Relaxed structures from a DFT study of an adlayer of (CH3)3CN on Si-terminated NbSi2(10-12)

They can include metastable forms and reference structures, such as a clean host or a free molecule. Learned potentials proposed many of the starting structures, and made any amorphous part.

A slab (C36H81N9Nb36Si80), relaxed in rev-vdW-DF2 with the first 60 atoms held:
242
Lattice="14.3393 0 0 -1.4309 14.2677 0 0 0 27.5" pbc="T T F"
Si 10.837 1.617 6
Si 6.56 2.243 6.037
Si -0.275 5.184 6
Si 9.787 5.81 6.037
Si 2.952 8.751 6
Si 13.014 9.377 6.037
Si 6.179 12.318 6
Si 1.902 12.944 6.037
Si 13.782 0.504 6.487
Si 2.67 4.071 6.487
Si 5.897 7.638 6.487
Si 9.124 11.205 6.487
Nb 8.364 0.541 6.881
Si 4.105 1.081 6.863
Nb 11.592 4.108 6.881
Si 7.332 4.648 6.863
Nb 0.479 7.675 6.881
Si 10.559 8.215 6.863
Nb 3.706 11.241 6.881
Si -0.553 11.782 6.863
Nb 0.284 2.986 7.313
Nb 3.511 6.553 7.313
Nb 6.738 10.12 7.313
Nb 9.965 13.687 7.313
Nb 1.702 0.082 7.744
Nb 4.929 3.648 7.744
Nb 8.156 7.215 7.744
Nb 11.384 10.782 7.744
Si 9.119 3.031 7.763
Si 12.346 6.598 7.763
Si 1.234 10.165 7.763
Si 4.461 13.732 7.763
Si 12.238 1.901 8.138
Si 1.126 5.468 8.138
Si 4.353 9.035 8.138
Si 7.58 12.602 8.138
Si 6.803 2.023 8.588
Si 2.526 2.649 8.626
Si 10.03 5.59 8.588
Si 5.753 6.216 8.626
Si 13.257 9.157 8.588
Si 8.981 9.783 8.626
Si 2.145 12.724 8.588
Si 12.208 13.35 8.626
Si 9.748 0.911 9.076
Si 12.975 4.478 9.076
Si 1.863 8.045 9.076
Si 5.09 11.611 9.076
Nb 4.331 0.947 9.47
Si 0.071 1.487 9.451
Nb 7.558 4.514 9.47
Si 3.298 5.054 9.451
Nb 10.785 8.081 9.47
Si 6.525 8.621 9.451
Nb -0.327 11.648 9.47
Si 9.753 12.188 9.451
Nb 10.589 3.393 9.901
Nb -0.523 6.959 9.901
Nb 2.704 10.526 9.901
Nb 5.931 14.093 9.901
Nb 11.983 0.493 10.318
Si 5.078 3.453 10.293
Nb 0.881 4.073 10.327
Si 8.297 7.011 10.309
Nb 4.122 7.643 10.306
Si 11.509 10.569 10.341
Si 0.432 14.129 10.296
Nb 7.34 11.192 10.364
Si 8.235 2.287 10.701
Si 11.432 5.84 10.731
Si 0.344 9.4 10.707
Si 3.567 12.975 10.696
Si 4.95 10.191 11.148
Si 8.187 13.729 11.143
Si 2.713 2.475 11.152
Si 12.843 3.05 11.199
Si 1.718 6.629 11.205
Si 12.401 13.16 11.236
Si 5.96 6.018 11.256
Si 9.195 9.576 11.309
Si 5.785 1.278 11.62
Si 12.228 8.459 11.628
Si 1.123 12.008 11.633
Si 9.005 4.877 11.65
Nb 3.549 4.98 11.987
Nb 6.721 8.501 12.038
Nb 0.371 1.363 12.1
Si 13.617 5.494 12.102
Si 2.505 9.029 12.125
Nb 9.979 12.051 12.106
Si 10.379 1.953 12.156
Si 5.651 12.628 12.176
Nb 3.333 0.276 12.335
Nb 6.633 3.766 12.335
Nb 9.823 7.312 12.337
Nb 13.082 10.905 12.383
Si 12.337 0.554 12.86
Si 4.301 2.723 12.945
Si 4.291 7.446 12.936
Nb 0.126 7.937 12.859
Nb 7.897 0.988 13.009
Si 1.212 4.314 12.982
Nb 11.262 4.396 13.025
Si 7.563 11.195 13.011
Nb 3.218 11.589 13.008
Si 7.534 6.222 13.146
Si -0.344 13.272 13.173
Si 10.92 9.704 13.31
Si 4.916 9.764 13.528
Si 13.51 3.135 13.606
Si 12.012 7.079 13.612
Si 0.948 10.323 13.605
Si 8.245 13.523 13.551
Si 8.778 3.553 13.726
Si 4.13 14.035 13.671
N 1.708 0.548 13.82
N 10.05 13.588 13.872
N 6.67 9.961 14.014
N 7.419 4.813 14.253
Si 1.763 6.492 14.521
H 8.515 8.088 14.603
N 11.278 8.485 14.602
N 6.697 0.615 14.702
N 2.007 11.127 14.73
N 12.337 3.61 14.753
H 2.868 2.904 14.955
H 9.07 9.709 15.02
H 12.473 13.834 15.023
H 4.041 1.537 15.131
H 5.024 5.918 15.069
H 5.948 7.526 15.146
H 12.002 12.146 15.058
H 4.869 4.174 15.177
C 1.927 0.961 15.254
C 8.404 8.898 15.337
C 10.376 13.532 15.346
C 7.003 9.427 15.401
H 12.188 1.405 15.489
C 3.076 1.941 15.456
H 9.45 11.593 15.518
C 11.817 13.119 15.527
H 14.112 1.234 15.581
H 0.73 2.73 15.585
C 6.868 4.824 15.643
C 5.364 5.042 15.635
H 12.398 6.065 15.585
H 6.59 12.808 15.556
H 1.618 13.406 15.579
H 10.507 0.94 15.678
H 6.657 2.68 15.681
H 2.996 8.875 15.66
H -0.808 9.365 15.704
H 4.863 12.489 15.651
H 10.219 4.655 15.84
H 13.538 7.604 15.799
C 5.979 8.382 15.823
H 1.242 8.72 15.836
C 11.533 0.641 15.922
C 0.73 1.667 15.867
H 4.973 8.828 15.873
H 8.754 1.379 16.03
H -0.367 5.335 15.965
H 7.775 6.782 15.995
C 9.463 12.55 16.048
C 0.799 13.971 16.047
C 6.895 0.246 16.137
N 1.997 6.187 16.075
C 11.571 8.596 16.085
H 11.665 10.765 16.137
C 5.687 13.023 16.138
H 8.445 12.959 16.09
H -0.081 13.325 16.066
C 12.265 4.027 16.188
C 13.097 8.509 16.232
C 2.127 9.219 16.239
C 1.988 10.73 16.174
C 7.107 3.481 16.279
C 12.917 5.386 16.271
H 10.518 6.673 16.336
H 8.727 8.54 16.314
H -0.172 11.191 16.252
H 8.184 3.304 16.368
H 7.583 11.308 16.363
H 3.153 2.153 16.531
C 7.63 5.836 16.507
C 6.962 10.438 16.542
H 4.773 0.071 16.585
H 10.368 3.062 16.605
C 10.79 4.077 16.579
H 4.095 10.924 16.556
H 12.088 13.084 16.595
H 5.021 5.133 16.669
C 11.211 9.947 16.697
H 5.938 10.75 16.749
C 8.155 0.862 16.787
H 8.619 5.44 16.759
H 6.217 8.033 16.835
H 10.133 10.103 16.771
C 10.845 7.526 16.936
C 0.688 11.11 16.929
H 3.165 12.403 16.929
C 5.664 0.557 16.997
H 11.641 0.626 17.017
H 0.809 1.617 16.963
C 3.152 11.31 16.957
H 5.463 1.632 17.069
H 4.247 6.926 17.115
H 9.799 12.386 17.084
H 1.068 14.218 17.087
H 8.779 0.076 17.235
H 3.427 4.106 17.222
H 5.81 12.661 17.168
H 12.811 2.141 17.269
C 12.988 3.214 17.288
H -0.276 3.404 17.28
H 6.682 3.471 17.296
H 12.867 5.797 17.285
H 13.387 8.556 17.293
H 2.244 8.9 17.281
H 1.673 3.885 17.376
H 7.091 6.02 17.45
H 9.961 7.944 17.434
H 7.338 9.935 17.448
C 2.3 5.963 17.464
H 0.795 12.054 17.472
H 7.913 1.569 17.589
H 10.665 4.534 17.573
C 2.531 4.465 17.738
H 11.502 7.164 17.736
H 11.617 9.98 17.722
H 0.462 10.333 17.675
C 3.556 6.752 17.941
H 5.824 0.169 18.017
H 3.075 10.995 18.011
H 0.81 7.426 18.135
H 12.611 3.592 18.251
H 0.271 5.731 18.272
C 1.129 6.403 18.376
H 3.284 7.729 18.362
H 4.08 6.193 18.733
H 2.649 4.281 18.819
H 1.456 6.377 19.428

A slab (C36H81N9Nb36Si80), relaxed in rev-vdW-DF2 with the first 60 atoms held:
242
Lattice="14.3393 0 0 -1.4309 14.2677 0 0 0 27.5" pbc="T T F"
Si 10.837 1.617 6
Si 6.56 2.243 6.037
Si -0.275 5.184 6
Si 9.787 5.81 6.037
Si 2.952 8.751 6
Si 13.014 9.377 6.037
Si 6.179 12.318 6
Si 1.902 12.944 6.037
Si 13.782 0.504 6.487
Si 2.67 4.071 6.487
Si 5.897 7.638 6.487
Si 9.124 11.205 6.487
Nb 8.364 0.541 6.881
Si 4.105 1.081 6.863
Nb 11.592 4.108 6.881
Si 7.332 4.648 6.863
Nb 0.479 7.675 6.881
Si 10.559 8.215 6.863
Nb 3.706 11.241 6.881
Si -0.553 11.782 6.863
Nb 0.284 2.986 7.313
Nb 3.511 6.553 7.313
Nb 6.738 10.12 7.313
Nb 9.965 13.687 7.313
Nb 1.702 0.082 7.744
Nb 4.929 3.648 7.744
Nb 8.156 7.215 7.744
Nb 11.384 10.782 7.744
Si 9.119 3.031 7.763
Si 12.346 6.598 7.763
Si 1.234 10.165 7.763
Si 4.461 13.732 7.763
Si 12.238 1.901 8.138
Si 1.126 5.468 8.138
Si 4.353 9.035 8.138
Si 7.58 12.602 8.138
Si 6.803 2.023 8.588
Si 2.526 2.649 8.626
Si 10.03 5.59 8.588
Si 5.753 6.216 8.626
Si 13.257 9.157 8.588
Si 8.981 9.783 8.626
Si 2.145 12.724 8.588
Si 12.208 13.35 8.626
Si 9.748 0.911 9.076
Si 12.975 4.478 9.076
Si 1.863 8.045 9.076
Si 5.09 11.611 9.076
Nb 4.331 0.947 9.47
Si 0.071 1.487 9.451
Nb 7.558 4.514 9.47
Si 3.298 5.054 9.451
Nb 10.785 8.081 9.47
Si 6.525 8.621 9.451
Nb -0.327 11.648 9.47
Si 9.753 12.188 9.451
Nb 10.589 3.393 9.901
Nb -0.523 6.959 9.901
Nb 2.704 10.526 9.901
Nb 5.931 14.093 9.901
Nb 11.98 0.49 10.317
Si 5.073 3.447 10.296
Nb 0.886 4.087 10.349
Si 8.297 7.01 10.309
Nb 4.123 7.64 10.311
Si 11.516 10.571 10.347
Si 0.431 14.129 10.299
Nb 7.341 11.191 10.36
Si 8.235 2.286 10.705
Si 11.415 5.842 10.726
Si 0.346 9.4 10.713
Si 3.562 12.98 10.692
Si 4.957 10.189 11.124
Si 8.186 13.73 11.141
Si 2.707 2.486 11.176
Si 12.849 3.05 11.219
Si 1.723 6.639 11.199
Si 12.397 13.151 11.24
Si 5.962 6.015 11.261
Si 9.193 9.573 11.307
Si 5.779 1.282 11.624
Si 9.014 4.873 11.649
Si 12.221 8.462 11.635
Si 1.119 12.006 11.642
Nb 3.561 4.974 11.975
Nb 6.721 8.492 12.025
Nb 0.359 1.341 12.092
Si 13.569 5.516 12.061
Si 2.497 9.05 12.119
Nb 9.972 12.048 12.102
Si 10.386 1.947 12.157
Si 5.646 12.622 12.169
Nb 3.317 0.279 12.347
Nb 6.636 3.763 12.339
Nb 9.827 7.311 12.342
Nb 13.098 10.895 12.399
Si 12.338 0.546 12.872
Nb 0.128 7.936 12.864
Nb 7.891 0.98 13.015
Si 4.307 2.725 12.968
Nb 11.284 4.391 13.033
Si 4.249 7.447 12.957
Si 7.554 11.192 13.005
Nb 3.226 11.583 12.982
Si 1.229 4.716 13.108
Si 7.549 6.206 13.138
Si -0.367 13.247 13.175
Si 10.906 9.721 13.302
Si 4.922 9.752 13.479
Si 8.232 13.512 13.546
Si 13.639 3.231 13.602
Si 12.013 7.105 13.635
Si 8.789 3.547 13.718
Si 0.984 10.295 13.717
Si 4.121 14.028 13.668
N 1.665 0.525 13.813
N 10.032 13.575 13.87
N 6.658 9.956 14.001
N 7.434 4.809 14.261
H 8.544 8.148 14.488
Si 1.817 6.88 14.632
N 11.191 8.49 14.593
N 6.702 0.568 14.71
N 12.395 3.632 14.726
N 2.097 11.104 14.782
H 2.734 2.877 14.925
H 6.334 7.367 15.027
H 9.076 9.765 14.968
H 12.457 13.735 15.034
H 11.933 12.066 15.095
H 3.942 1.562 15.177
H 4.899 4.189 15.238
H 5.062 5.939 15.208
C 1.839 0.923 15.253
C 8.437 8.925 15.258
C 10.345 13.51 15.347
C 7.02 9.383 15.362
H 14.017 1.175 15.52
H 12.176 1.386 15.468
C 2.957 1.943 15.47
H 9.392 11.584 15.527
C 11.772 13.054 15.546
H 1.587 13.423 15.546
H 0.627 2.667 15.621
H 12.488 6.098 15.587
H 5.066 8.417 15.646
H 6.481 12.696 15.582
H 10.499 0.932 15.689
H 6.647 2.658 15.655
C 6.921 4.798 15.668
C 5.415 5.034 15.717
C 6.133 8.198 15.705
H 13.308 9.483 15.742
H 4.75 12.433 15.696
H 10.266 4.676 15.786
H 13.457 7.733 15.829
H 3.219 8.877 15.784
C 11.525 0.627 15.919
C 0.622 1.594 15.858
H 4.331 10.283 15.856
H 8.761 1.259 16.034
H -0.299 5.343 15.979
H 8.056 6.651 16.022
C 9.399 12.549 16.04
H 8.382 12.963 16.045
C 0.752 13.938 16.037
C 6.866 0.196 16.149
C 11.424 8.588 16.096
H -0.086 13.23 16.084
C 7.15 3.428 16.25
C 12.312 4.048 16.165
N 1.951 6.71 16.216
H 8.779 8.521 16.207
C 2.302 10.778 16.238
H 11.413 10.758 16.226
C 5.592 12.954 16.169
H 8.225 3.213 16.273
C 12.981 5.4 16.272
H 10.496 6.602 16.257
C 12.94 8.595 16.265
C 3.459 9.807 16.317
H 0.906 9.137 16.386
H 7.535 11.234 16.417
H 2.998 2.194 16.541
H 10.412 3.083 16.548
C 10.831 4.101 16.532
H 4.72 0.264 16.555
C 7.739 5.756 16.554
C 6.936 10.337 16.555
H 3.173 12.743 16.635
H 12.036 13.029 16.615
H 6.341 7.887 16.735
H 0.199 10.766 16.717
C 8.149 0.766 16.796
H 5.107 5.077 16.769
C 11 9.901 16.759
C 1.08 10.117 16.84
H 5.911 10.618 16.793
H 3.195 4.401 16.928
H 8.641 5.249 16.91
C 10.759 7.448 16.895
H 9.921 10.021 16.868
C 5.655 0.612 16.999
H 11.65 0.619 17.012
H 0.671 1.502 16.953
H 5.58 1.698 17.109
H 9.704 12.398 17.087
H 1.035 14.205 17.065
H 1.444 4.284 17.153
C 2.643 11.959 17.16
H 5.712 12.596 17.201
H 7.317 14.231 17.249
H 12.783 2.151 17.256
C 12.988 3.219 17.284
H -0.272 3.379 17.319
H 6.784 3.406 17.288
H 12.918 5.799 17.291
H 13.212 8.658 17.329
H 7.16 6.053 17.442
H 4.341 6.883 17.362
H 9.844 7.781 17.404
H 3.703 9.557 17.359
H 7.336 9.8 17.431
H 10.69 4.554 17.525
C 2.244 6.26 17.548
H 7.933 1.487 17.593
C 2.363 4.726 17.56
H 1.745 12.385 17.62
H 11.434 7.096 17.685
H 11.428 9.91 17.774
H 1.236 9.964 17.921
H 5.742 0.17 18.005
H 3.289 11.604 17.978
C 3.544 6.88 18.111
H 12.587 3.605 18.235
H 0.181 6.148 18.292
H 3.368 7.915 18.431
C 1.116 6.668 18.523
H 0.939 7.751 18.47
H 2.516 4.343 18.582
H 3.883 6.311 18.992
H 1.407 6.412 19.554

A slab (C36H81N9Nb36Si80), relaxed in rev-vdW-DF2 with the first 60 atoms held:
242
Lattice="14.3393 0 0 -1.4309 14.2677 0 0 0 27.5" pbc="T T F"
Si 10.837 1.617 6
Si 6.56 2.243 6.037
Si -0.275 5.184 6
Si 9.787 5.81 6.037
Si 2.952 8.751 6
Si 13.014 9.377 6.037
Si 6.179 12.318 6
Si 1.902 12.944 6.037
Si 13.782 0.504 6.487
Si 2.67 4.071 6.487
Si 5.897 7.638 6.487
Si 9.124 11.205 6.487
Nb 8.364 0.541 6.881
Si 4.105 1.081 6.863
Nb 11.592 4.108 6.881
Si 7.332 4.648 6.863
Nb 0.479 7.675 6.881
Si 10.559 8.215 6.863
Nb 3.706 11.241 6.881
Si -0.553 11.782 6.863
Nb 0.284 2.986 7.313
Nb 3.511 6.553 7.313
Nb 6.738 10.12 7.313
Nb 9.965 13.687 7.313
Nb 1.702 0.082 7.744
Nb 4.929 3.648 7.744
Nb 8.156 7.215 7.744
Nb 11.384 10.782 7.744
Si 9.119 3.031 7.763
Si 12.346 6.598 7.763
Si 1.234 10.165 7.763
Si 4.461 13.732 7.763
Si 12.238 1.901 8.138
Si 1.126 5.468 8.138
Si 4.353 9.035 8.138
Si 7.58 12.602 8.138
Si 6.803 2.023 8.588
Si 2.526 2.649 8.626
Si 10.03 5.59 8.588
Si 5.753 6.216 8.626
Si 13.257 9.157 8.588
Si 8.981 9.783 8.626
Si 2.145 12.724 8.588
Si 12.208 13.35 8.626
Si 9.748 0.911 9.076
Si 12.975 4.478 9.076
Si 1.863 8.045 9.076
Si 5.09 11.611 9.076
Nb 4.331 0.947 9.47
Si 0.071 1.487 9.451
Nb 7.558 4.514 9.47
Si 3.298 5.054 9.451
Nb 10.785 8.081 9.47
Si 6.525 8.621 9.451
Nb -0.327 11.648 9.47
Si 9.753 12.188 9.451
Nb 10.589 3.393 9.901
Nb -0.523 6.959 9.901
Nb 2.704 10.526 9.901
Nb 5.931 14.093 9.901
Nb 11.983 0.491 10.317
Si 5.074 3.452 10.291
Nb 0.88 4.073 10.329
Si 8.297 7.011 10.308
Nb 4.121 7.643 10.306
Si 11.51 10.566 10.342
Si 0.434 14.131 10.298
Nb 7.34 11.191 10.364
Si 8.234 2.287 10.699
Si 11.431 5.843 10.727
Si 0.344 9.4 10.708
Si 3.569 12.976 10.696
Si 8.187 13.727 11.146
Si 2.711 2.475 11.153
Si 12.841 3.048 11.192
Si 1.717 6.631 11.207
Si 4.951 10.191 11.152
Si 12.402 13.159 11.239
Si 5.955 6.02 11.256
Si 9.194 9.575 11.307
Si 5.787 1.276 11.621
Si 8.994 4.878 11.648
Si 12.233 8.447 11.634
Si 1.129 12.008 11.631
Nb 3.545 4.979 11.988
Nb 6.724 8.5 12.041
Nb 0.371 1.364 12.102
Si 10.377 1.945 12.148
Si 13.615 5.495 12.101
Si 2.507 9.031 12.127
Nb 9.981 12.049 12.103
Si 5.657 12.626 12.177
Nb 3.335 0.279 12.341
Nb 6.628 3.766 12.326
Nb 9.82 7.309 12.334
Nb 13.085 10.903 12.381
Si 12.341 0.55 12.858
Si 4.301 2.72 12.941
Si 4.288 7.449 12.938
Nb 0.128 7.937 12.864
Nb 7.904 0.985 13.005
Si 1.198 4.317 12.992
Nb 11.246 4.39 13.007
Si 7.572 11.194 13.014
Nb 3.227 11.592 13.004
Si 7.528 6.221 13.146
Si -0.327 13.285 13.171
Si 10.928 9.685 13.306
Si 4.929 9.771 13.536
Si 13.485 3.111 13.593
Si 12.009 7.058 13.628
Si 0.955 10.332 13.605
Si 8.257 13.526 13.558
Si 8.762 3.541 13.716
Si 4.137 14.038 13.677
N 1.706 0.562 13.838
N 10.064 13.58 13.872
N 6.69 9.954 14.02
N 7.413 4.809 14.251
Si 1.765 6.519 14.551
N 11.316 8.475 14.609
N 6.713 0.618 14.701
N 12.267 3.563 14.712
H 8.538 8.06 14.659
N 2.008 11.147 14.726
H 12.056 12.103 14.946
H 2.85 2.937 14.959
H 9.096 9.688 15.05
H 12.512 13.795 15.014
H 4.036 1.581 15.139
H 4.851 4.188 15.105
H 5.005 5.934 15.08
H 5.959 7.527 15.152
C 1.928 0.986 15.273
C 10.422 13.478 15.333
H 13.238 5.83 15.402
C 8.42 8.888 15.372
C 7.019 9.423 15.412
H 12.257 1.343 15.482
C 3.068 1.98 15.464
H 9.418 11.568 15.499
C 11.862 13.043 15.475
H 0.67 2.729 15.589
C 6.84 4.814 15.635
C 5.337 5.034 15.611
H 10.464 5.313 15.634
H 3.02 8.91 15.615
H -0.74 9.455 15.601
H 4.934 12.492 15.628
H 6.655 12.837 15.564
H 1.633 13.438 15.588
H 14.12 1.187 15.665
H 6.615 2.671 15.655
H -0.73 7.69 15.785
C 5.989 8.382 15.829
H 10.612 0.885 15.895
C 0.724 1.675 15.902
H 1.28 8.738 15.88
H 4.985 8.832 15.876
H 11.38 10.787 15.918
C 11.658 0.568 15.973
H 8.797 1.376 16.016
H 7.756 6.763 16.013
C 9.488 12.517 16.039
C 6.926 0.254 16.134
C 12.208 4.058 16.117
N 1.994 6.237 16.11
C 11.66 8.653 16.07
C 5.74 13.035 16.133
H 8.49 12.969 16.109
H -0.056 13.35 16.105
C 0.819 14.001 16.067
H 10.117 3.666 16.197
H -0.055 4.649 16.185
C 13.292 5.116 16.236
C 13.183 8.623 16.179
C 2.178 9.247 16.236
C 2.027 10.756 16.171
C 7.063 3.465 16.262
C 10.777 4.534 16.345
H -0.131 11.22 16.326
H 8.137 3.282 16.358
H 8.728 8.554 16.366
H 7.595 11.308 16.372
H 3.148 2.197 16.539
C 7.595 5.814 16.517
C 6.969 10.44 16.548
H 4.14 10.951 16.478
H 12.142 12.942 16.536
H 4.805 0.07 16.576
H 4.973 5.074 16.641
C 11.205 9.99 16.638
H 5.944 10.755 16.743
C 8.187 0.879 16.78
H 8.576 5.406 16.782
H 11.637 6.626 16.818
H 10.038 7.369 16.817
H 6.222 8.034 16.843
H 10.148 9.99 16.922
C 3.214 11.339 16.913
H 3.224 12.431 16.878
H 11.935 0.509 17.034
C 5.694 0.551 16.999
H 0.847 1.67 16.997
C 11.104 7.556 16.974
C 0.755 11.143 16.968
H 5.488 1.623 17.085
H 4.28 6.906 17.079
H 9.835 12.324 17.065
H 1.105 14.255 17.101
H 8.799 0.095 17.248
H 13.344 2.472 17.199
H 13.233 5.664 17.183
H -0.842 8.717 17.23
H 5.853 12.67 17.162
C 12.45 3.088 17.299
H 6.63 3.453 17.276
H 3.311 4.108 17.259
H 2.354 8.933 17.27
H 10.639 4.9 17.373
H 11.582 2.45 17.488
H 1.554 3.986 17.509
C 2.308 6.032 17.501
H 7.041 5.998 17.452
H 7.333 9.94 17.46
H 11.79 10.218 17.543
H 0.886 12.091 17.498
H 7.945 1.6 17.569
H 0.56 10.374 17.73
C 2.462 4.529 17.807
C 3.615 6.764 17.931
H 5.851 0.148 18.013
H 11.253 7.851 18.026
H 3.174 11.029 17.97
H 12.585 3.717 18.193
H 0.905 7.588 18.163
H 0.298 5.928 18.398
C 1.19 6.563 18.434
H 3.403 7.752 18.361
H 4.145 6.183 18.704
H 2.624 4.369 18.886
H 1.556 6.566 19.473

A slab (C40H90N10Nb36Si80), relaxed in rev-vdW-DF2 with the first 60 atoms held:
256
Lattice="14.3393 0 0 -1.4309 14.2677 0 0 0 27.5" pbc="T T F"
Si 10.837 1.617 6
Si 6.56 2.243 6.037
Si -0.275 5.184 6
Si 9.787 5.81 6.037
Si 2.952 8.751 6
Si 13.014 9.377 6.037
Si 6.179 12.318 6
Si 1.902 12.944 6.037
Si 13.782 0.504 6.487
Si 2.67 4.071 6.487
Si 5.897 7.638 6.487
Si 9.124 11.205 6.487
Nb 8.364 0.541 6.881
Si 4.105 1.081 6.863
Nb 11.592 4.108 6.881
Si 7.332 4.648 6.863
Nb 0.479 7.675 6.881
Si 10.559 8.215 6.863
Nb 3.706 11.241 6.881
Si -0.553 11.782 6.863
Nb 0.284 2.986 7.313
Nb 3.511 6.553 7.313
Nb 6.738 10.12 7.313
Nb 9.965 13.687 7.313
Nb 1.702 0.082 7.744
Nb 4.929 3.648 7.744
Nb 8.156 7.215 7.744
Nb 11.384 10.782 7.744
Si 9.119 3.031 7.763
Si 12.346 6.598 7.763
Si 1.234 10.165 7.763
Si 4.461 13.732 7.763
Si 12.238 1.901 8.138
Si 1.126 5.468 8.138
Si 4.353 9.035 8.138
Si 7.58 12.602 8.138
Si 6.803 2.023 8.588
Si 2.526 2.649 8.626
Si 10.03 5.59 8.588
Si 5.753 6.216 8.626
Si 13.257 9.157 8.588
Si 8.981 9.783 8.626
Si 2.145 12.724 8.588
Si 12.208 13.35 8.626
Si 9.748 0.911 9.076
Si 12.975 4.478 9.076
Si 1.863 8.045 9.076
Si 5.09 11.611 9.076
Nb 4.331 0.947 9.47
Si 0.071 1.487 9.451
Nb 7.558 4.514 9.47
Si 3.298 5.054 9.451
Nb 10.785 8.081 9.47
Si 6.525 8.621 9.451
Nb -0.327 11.648 9.47
Si 9.753 12.188 9.451
Nb 10.589 3.393 9.901
Nb -0.523 6.959 9.901
Nb 2.704 10.526 9.901
Nb 5.931 14.093 9.901
Nb 12.005 0.507 10.3
Si 5.058 3.45 10.341
Nb 0.883 4.053 10.3
Si 8.316 7.008 10.319
Nb 4.12 7.641 10.3
Si 11.512 10.584 10.341
Nb 7.337 11.187 10.3
Si 0.431 14.142 10.319
Si 8.246 2.269 10.701
Si 11.428 5.866 10.719
Si 0.36 9.403 10.701
Si 3.543 13 10.719
Si 12.853 3.041 11.053
Si 4.968 10.175 11.053
Si 5.978 6.014 11.211
Si 1.746 6.619 11.231
Si 12.432 13.148 11.211
Si 8.2 13.753 11.231
Si 2.747 2.446 11.3
Si 9.201 9.579 11.3
Si 5.772 1.358 11.666
Si 8.932 4.881 11.694
Si 12.226 8.492 11.666
Si 1.047 12.015 11.694
Nb 0.276 1.41 12.01
Nb 6.73 8.544 12.01
Si 10.401 1.896 12.098
Nb 3.534 4.91 12.052
Si 13.6 5.479 12.124
Si 2.516 9.03 12.098
Nb 9.989 12.044 12.052
Si 5.715 12.613 12.123
Nb 3.397 0.202 12.376
Nb 9.851 7.335 12.376
Nb 6.603 3.834 12.485
Nb 13.058 10.968 12.485
Si 12.232 0.3 12.928
Nb 8.04 0.815 12.868
Si 1.165 4.194 12.93
Si 4.347 7.434 12.928
Nb 0.155 7.949 12.868
Si 7.619 11.328 12.93
Nb 11.092 4.529 13.021
Nb 3.207 11.663 13.021
Si 7.464 6.359 13.197
Si -0.422 13.493 13.197
Si 4.39 2.544 13.347
Si 10.845 9.678 13.348
Si 12.798 2.671 13.386
Si 4.913 9.805 13.386
Si 12.087 7.06 13.645
Si 4.202 14.193 13.644
Si 8.922 3.159 13.698
Si 1.037 10.293 13.698
N 0.226 2.883 13.791
N 6.68 10.017 13.791
N 6.778 5.085 14.141
N -1.107 12.219 14.141
N 4.673 1.228 14.577
N 11.127 8.362 14.578
N 9.948 4.071 14.792
N 2.063 11.205 14.792
H 1.925 1.173 14.941
Si 1.598 6.83 14.863
H 8.379 8.307 14.941
Si 8.053 13.963 14.862
H 2.559 2.824 15.139
H 4.277 4.682 15.127
H 9.013 9.958 15.139
H 10.732 11.816 15.127
H 13.72 0.799 15.316
H 10.904 1.782 15.33
C 0.435 2.694 15.266
H 5.835 7.933 15.316
H 3.019 8.916 15.33
C 6.889 9.828 15.266
H 6.062 2.882 15.421
H -0.236 4.771 15.402
H 12.516 10.016 15.421
H 6.218 11.905 15.402
C 1.795 2.116 15.486
H 4.688 6.354 15.458
C 8.249 9.249 15.486
H 11.143 13.488 15.458
H 12.357 4.223 15.596
C 6.397 4.994 15.551
H 4.472 11.357 15.596
C 12.852 12.128 15.551
C 4.924 5.324 15.747
C 11.379 12.458 15.747
H 12.728 2.166 15.824
H 7.725 3.331 15.776
H 10.329 6.17 15.765
H 4.843 9.3 15.824
H -0.16 10.465 15.776
H 2.444 13.303 15.765
C 13.736 1.751 15.855
C 0.394 4.054 15.944
C 5.851 8.884 15.856
C 6.848 11.188 15.944
C 6.681 3.577 15.989
H 1.399 4.471 15.982
H 12.849 6.695 16.024
C 13.136 10.711 15.989
H 7.854 11.605 15.982
H 4.964 13.829 16.024
C 4.732 1.006 16.099
H 7.138 6.957 16.099
C 11.186 8.14 16.099
H -0.747 14.091 16.099
H 6.942 1.23 16.176
H 9.331 1.835 16.167
C 10.368 2.189 16.2
C 10.364 3.694 16.202
H 8.303 5.635 16.174
H 13.396 8.364 16.176
H 1.446 8.969 16.167
C 2.483 9.323 16.2
C 2.479 10.827 16.202
H 0.418 12.769 16.174
C 7.273 5.914 16.377
N 2.01 6.531 16.37
C -0.612 13.048 16.377
N 8.464 13.664 16.369
H 2.762 0.221 16.451
C 6.153 0.533 16.478
H 4.14 3.116 16.504
C 11.758 4.22 16.511
C 10.244 7.012 16.459
H 9.216 7.355 16.452
C 12.607 7.667 16.478
H 10.594 10.25 16.503
C 3.873 11.353 16.511
C 2.359 14.146 16.459
H 1.929 1.96 16.56
H 8.383 9.094 16.56
H 4.661 5.19 16.802
H 11.115 12.324 16.802
H 13.976 1.563 16.915
H 11.755 5.231 16.917
H 6.091 8.696 16.915
H 3.87 12.365 16.917
C 4.348 2.187 17.033
H 0.016 3.986 16.971
C 10.802 9.321 17.033
H 6.471 11.119 16.971
H 10.823 1.795 17.108
H 6.512 3.455 17.063
H 2.939 8.929 17.108
H 12.966 10.589 17.063
H 12.237 3.577 17.262
H 4.352 10.711 17.262
H 12.127 0.192 17.371
H 4.242 7.324 17.372
H 8.556 3.554 17.51
C 9.532 4.04 17.474
H 7.067 5.81 17.455
H 10.472 6.687 17.483
H 0.671 10.688 17.51
C 1.647 11.173 17.474
H -0.817 12.944 17.455
H 2.587 13.821 17.483
H 6.195 0.406 17.571
H 3.462 1.93 17.626
H 12.649 7.541 17.571
H 9.916 9.064 17.626
H 9.408 5.102 17.673
H 1.523 12.236 17.673
H 5.147 2.382 17.756
H 2.998 4.355 17.753
C 2.256 6.431 17.795
H 11.601 9.516 17.756
H 9.451 11.488 17.753
C 8.711 13.565 17.795
C 3.611 7.093 18.233
C 10.066 14.226 18.232
H 8.883 1.041 18.257
H 10.119 3.628 18.312
H 1.31 4.501 18.297
C 2.297 4.974 18.325
H 0.154 6.602 18.334
H 0.997 8.173 18.258
H 2.234 10.761 18.312
H 7.764 11.636 18.298
C 8.751 12.108 18.325
H 6.609 13.738 18.333
C 1.099 7.12 18.552
C 7.554 14.255 18.551
H 11.324 0.887 18.798
H 3.438 8.023 18.796
H 4.181 6.423 18.893
H 10.638 13.555 18.889
H 2.627 4.987 19.374
H 9.082 12.121 19.374
H 1.277 7.077 19.638
H 7.732 14.212 19.638
